Relaxed surfaces of MgTlI3 (Pnma)

Miller indices refer to the conventional cell with roughly a = 10.1 Å, b = 4.2 Å, c = 16.1 Å. A slab's termination, or an adsorbate's site, needn't be the most stable one. Unless it was free, the lattice is the bulk crystal's, which may come from another functional.

A (001) slab (12 I, 4 Mg and 4 Tl atoms), relaxed in r2SCAN:
20
Lattice="4.3308 0 0 0 10.2927 0 0 0 29.5157" pbc="T T F"
I 3.248 7.337 7.209
Tl 1.083 5.003 8.085
I 1.083 0.239 8.913
Mg 3.248 8.663 9.7
I 3.248 3.387 10.602
I 1.083 6.928 10.811
Mg 1.083 1.623 11.522
I 3.248 10.042 12.333
Tl 3.248 5.461 13.583
I 1.083 2.781 14.146
I 1.083 7.927 15.37
Tl 3.248 0.314 15.933
I 3.248 4.895 17.183
Mg 1.083 6.769 17.994
I 1.083 1.782 18.705
I 3.248 8.533 18.914
Mg 3.248 3.517 19.815
I 1.083 5.385 20.602
Tl 1.083 10.149 21.43
I 3.248 2.191 22.306

A (001) slab (12 I, 4 Mg and 4 Tl atoms), relaxed in r2SCAN with the first 10 atoms held:
20
Lattice="4.3308 0 0 0 10.2927 0 0 0 30.5062" pbc="T T F"
I 1.083 7.996 11.783
Tl 3.248 0.381 12.383
I 3.248 4.936 13.56
Mg 1.083 6.827 14.373
I 1.083 1.749 15.13
I 3.248 8.543 15.376
Mg 3.248 3.466 16.133
I 1.083 5.357 16.947
Tl 1.083 9.912 18.123
I 3.248 2.296 18.723
I 3.248 1.536 6.264
Mg 1.083 0.654 7.719
I 1.083 8.191 7.665
Tl 3.248 6.444 9.574
I 1.083 1.904 10.145
I 3.248 8.388 20.361
Tl 1.083 3.849 20.932
I 3.248 2.102 22.841
Mg 3.248 9.638 22.787
I 1.083 8.756 24.242

A (102) slab (24 I, 8 Mg and 8 Tl atoms), relaxed in r2SCAN:
40
Lattice="4.3308 0 0 0 26.2899 0 0 0 25.771" pbc="T T F"
I 1.083 6.372 7.421
I 3.248 17.111 7.377
Tl 1.083 23.64 7.627
I 3.248 9.962 8.118
Mg 1.083 18.7 8.303
I 3.248 20.876 8.257
I 3.248 26.166 8.382
Tl 1.083 3.265 8.689
I 1.083 13.523 8.696
Mg 3.248 7.295 9.179
Mg 1.083 11.009 9.918
I 3.248 4.732 10.693
Tl 3.248 14.955 10.751
I 1.083 23.517 10.917
I 1.083 18.241 11.021
I 1.083 8.176 11.057
Mg 3.248 25.522 11.154
I 1.083 1.199 11.687
I 3.248 11.634 11.826
Tl 3.248 20.538 12.195
Tl 1.083 5.752 13.576
I 1.083 14.656 13.945
I 3.248 25.091 14.084
Mg 1.083 0.768 14.617
I 3.248 8.049 14.75
I 3.248 18.113 14.714
I 3.248 2.773 14.854
Tl 1.083 11.335 15.02
I 1.083 21.558 15.078
Mg 3.248 15.281 15.853
Mg 1.083 18.994 16.592
I 3.248 12.767 17.075
Tl 3.248 23.025 17.082
I 1.083 0.124 17.389
I 1.083 5.414 17.514
Mg 3.248 7.59 17.468
I 1.083 16.328 17.653
Tl 3.248 2.65 18.144
I 1.083 9.179 18.394
I 3.248 19.918 18.35

A (011) slab (36 I, 12 Mg and 12 Tl atoms), relaxed in r2SCAN:
60
Lattice="10.2927 0 0 0 16.9163 0 0 0 26.6429" pbc="T T F"
I 7.983 7.492 6.644
I 7.456 15.95 6.644
I 3.513 1.228 8.005
I 1.633 9.686 8.005
I 10.049 2.936 8.315
I 5.389 11.394 8.315
Mg 8.727 0.567 8.41
Mg 6.712 9.025 8.41
Tl 5.435 3.882 8.851
Tl 10.004 12.34 8.851
Tl 0.032 6.817 8.973
Tl 5.114 15.276 8.973
I 4.825 7.547 9.801
I 0.321 16.005 9.801
Mg 1.768 1.684 10.171
Mg 3.378 10.142 10.171
I 6.862 0.967 10.443
I 8.577 9.425 10.443
I 2.873 4.179 10.957
I 2.273 12.637 10.957
I 7.893 5.375 11.276
I 7.545 13.833 11.276
I 3.39 0.193 12.21
Mg 6.779 7.812 12.205
I 1.757 8.651 12.21
Mg 8.66 16.27 12.205
I 10.082 1.919 12.613
I 5.357 10.378 12.613
Tl 5.404 3.043 13.2
Tl 10.035 11.501 13.2
Tl 0.258 5.415 13.443
Tl 4.889 13.874 13.443
I 4.935 6.539 14.03
I 0.211 14.997 14.03
Mg 1.633 0.646 14.438
I 8.536 8.265 14.433
Mg 3.513 9.104 14.438
I 6.903 16.723 14.433
I 2.747 3.084 15.367
I 2.399 11.542 15.367
I 8.02 4.279 15.686
I 7.419 12.737 15.686
I 1.715 7.491 16.2
I 3.431 15.949 16.2
Mg 6.914 6.774 16.472
Mg 8.525 15.232 16.472
I 9.972 0.911 16.842
I 5.467 9.37 16.842
Tl 5.178 1.641 17.67
Tl 10.261 10.099 17.67
Tl 0.289 4.576 17.792
Tl 4.858 13.034 17.792
Mg 3.581 7.891 18.233
Mg 1.565 16.349 18.233
I 4.903 5.522 18.328
I 0.243 13.98 18.328
I 8.66 7.23 18.638
I 6.779 15.688 18.638
I 2.837 0.966 19.999
I 2.31 9.424 19.999

A (101) slab (24 I, 8 Mg and 8 Tl atoms), relaxed in r2SCAN:
40
Lattice="4.3308 0 0 0 19.3221 0 0 0 35.5245" pbc="T T F"
Tl 1.083 18.799 7.639
I 3.248 1.429 9.019
I 1.083 7.861 10.383
I 1.083 17.354 10.477
Tl 1.083 4.534 10.578
Mg 3.248 19.098 11.513
I 3.248 10.988 12.221
Mg 3.248 8.114 12.37
I 1.083 1.508 12.554
I 3.248 5.208 12.921
I 1.083 14.117 13.999
I 3.248 17.764 14.055
Mg 1.083 11.331 14.264
I 1.083 8.326 14.419
Mg 1.083 0.135 15.257
I 3.248 1.919 16.127
Tl 1.083 5.08 16.097
I 3.248 11.308 16.283
Tl 3.248 14.781 16.46
I 1.083 17.886 17.597
I 3.248 6.919 17.928
Tl 1.083 10.024 19.065
I 1.083 13.497 19.242
Tl 3.248 0.403 19.428
I 1.083 3.563 19.397
Mg 3.248 5.348 20.267
I 3.248 16.479 21.106
Mg 3.248 13.474 21.26
I 1.083 7.041 21.469
I 3.248 10.688 21.526
I 1.083 0.275 22.603
I 3.248 3.974 22.971
Mg 1.083 16.691 23.154
I 1.083 13.817 23.303
Mg 1.083 5.707 24.011
Tl 3.248 0.949 24.946
I 3.248 7.451 25.048
I 3.248 16.943 25.141
I 1.083 4.054 26.505
Tl 3.248 6.006 27.886
